Relaxed surfaces of Ga36AsN35 (P3m1)

Miller indices refer to the conventional cell with roughly a = 9.6 Å, c = 10.4 Å. A slab's termination, or an adsorbate's site, needn't be the most stable one. Unless it was free, the lattice is the bulk crystal's, which may come from another functional.

A (10-10) slab (2 As, 72 Ga and 70 N atoms), relaxed in r2SCAN with the first 48 atoms held:
144
Lattice="9.6159 0 0 0 10.4449 0 0 0 28.7608" pbc="T T F"
Ga 0 0.017 12.537
N 0 1.977 12.537
N 3.179 1.964 12.488
N 6.437 1.964 12.488
Ga 0 5.224 12.537
Ga 3.18 5.247 12.52
Ga 6.436 5.247 12.52
N 0 7.196 12.537
N 3.181 7.192 12.524
N 6.435 7.192 12.524
Ga 3.216 10.438 12.537
Ga 6.4 10.438 12.537
Ga 4.808 2.72 13.213
N 4.808 4.657 13.409
Ga 4.808 7.758 13.43
N 4.808 9.699 13.41
Ga 1.605 2.609 13.463
Ga 8.011 2.609 13.463
N 1.602 4.577 13.461
N 8.014 4.577 13.461
Ga 1.597 7.851 13.458
Ga 8.019 7.851 13.458
N 1.604 9.816 13.463
N 8.012 9.816 13.463
As 4.808 1.924 15.312
N 1.547 1.964 15.314
N 8.069 1.964 15.314
Ga 1.576 5.247 15.299
Ga 4.808 5.183 15.312
Ga 8.04 5.247 15.299
N 1.58 7.192 15.298
N 4.808 7.165 15.312
N 8.036 7.192 15.298
Ga 4.808 10.1 15.312
Ga 1.608 10.438 15.321
Ga 8.008 10.438 15.321
Ga 0 2.614 16.24
N 0 4.581 16.242
Ga 0 7.849 16.24
N 0 9.805 16.241
N 3.16 4.657 16.264
N 6.456 4.657 16.264
Ga 3.177 7.758 16.254
Ga 6.438 7.758 16.254
N 3.16 9.699 16.264
N 6.455 9.699 16.264
Ga 2.99 2.72 16.362
Ga 6.626 2.72 16.362
As 0 2.092 6.085
Ga 0 0.018 7.13
N 3.252 1.934 7.093
N 6.364 1.934 7.093
N 0 7.178 7.085
N 3.209 7.183 7.083
N 6.407 7.183 7.083
Ga 3.206 0.141 7.319
Ga 6.41 0.141 7.319
Ga 0 5.376 7.301
Ga 3.213 5.389 7.317
Ga 6.402 5.389 7.317
Ga 1.646 2.604 7.79
Ga 7.97 2.604 7.79
Ga 4.808 2.589 7.881
N 1.612 4.567 7.935
N 4.808 4.552 7.935
N 8.004 4.567 7.935
Ga 1.606 7.8 7.865
Ga 4.808 7.812 7.864
Ga 8.01 7.8 7.865
N 1.595 9.758 7.928
N 4.808 9.761 7.937
N 8.021 9.758 7.928
N 1.568 1.969 9.714
N 8.048 1.969 9.714
Ga 1.587 0.015 9.803
Ga 4.808 0.022 9.828
Ga 8.029 0.015 9.803
N 4.808 1.972 9.803
Ga 4.808 5.242 9.836
Ga 1.6 5.25 9.827
Ga 8.015 5.25 9.827
N 1.6 7.195 9.795
N 4.808 7.191 9.801
N 8.016 7.195 9.795
Ga 3.17 2.591 10.635
Ga 6.446 2.591 10.635
Ga 0 2.605 10.668
N 0 4.574 10.693
N 3.197 4.564 10.686
N 6.419 4.564 10.686
Ga 0 7.828 10.687
Ga 3.201 7.834 10.678
Ga 6.414 7.834 10.678
N 0 9.799 10.697
N 3.196 9.803 10.683
N 6.42 9.803 10.683
N 0 1.968 18.104
Ga 0 5.216 18.101
Ga 3.196 5.227 18.135
Ga 6.42 5.227 18.135
N 0 7.188 18.085
N 3.202 7.181 18.117
N 6.414 7.181 18.117
Ga 0 10.439 18.099
Ga 3.194 10.431 18.09
Ga 6.422 10.431 18.09
N 3.152 1.966 18.162
N 6.464 1.966 18.162
Ga 4.808 2.628 18.949
Ga 1.57 2.635 19.028
Ga 8.046 2.635 19.028
N 1.591 4.585 19.014
N 4.808 4.577 18.991
N 8.025 4.585 19.014
Ga 1.596 7.866 18.963
Ga 4.808 7.872 18.955
Ga 8.02 7.866 18.963
N 1.597 9.811 19.003
N 4.808 9.821 18.981
N 8.019 9.811 19.003
N 1.588 1.945 20.921
N 4.808 1.945 20.864
N 8.028 1.945 20.921
Ga 1.598 5.21 20.947
Ga 4.808 5.206 20.93
Ga 8.017 5.21 20.947
N 1.6 7.167 20.865
N 4.808 7.167 20.855
N 8.015 7.167 20.865
Ga 1.599 10.428 20.944
Ga 4.808 10.432 20.923
Ga 8.017 10.428 20.944
Ga 3.21 2.773 21.484
Ga 6.406 2.773 21.484
Ga 0 7.994 21.483
Ga 3.206 7.996 21.468
Ga 6.409 7.996 21.468
Ga 0 2.782 21.551
N 0 4.585 21.737
N 3.207 4.573 21.704
N 6.409 4.573 21.704
N 0 9.789 21.72
N 3.209 9.792 21.697
N 6.407 9.792 21.697
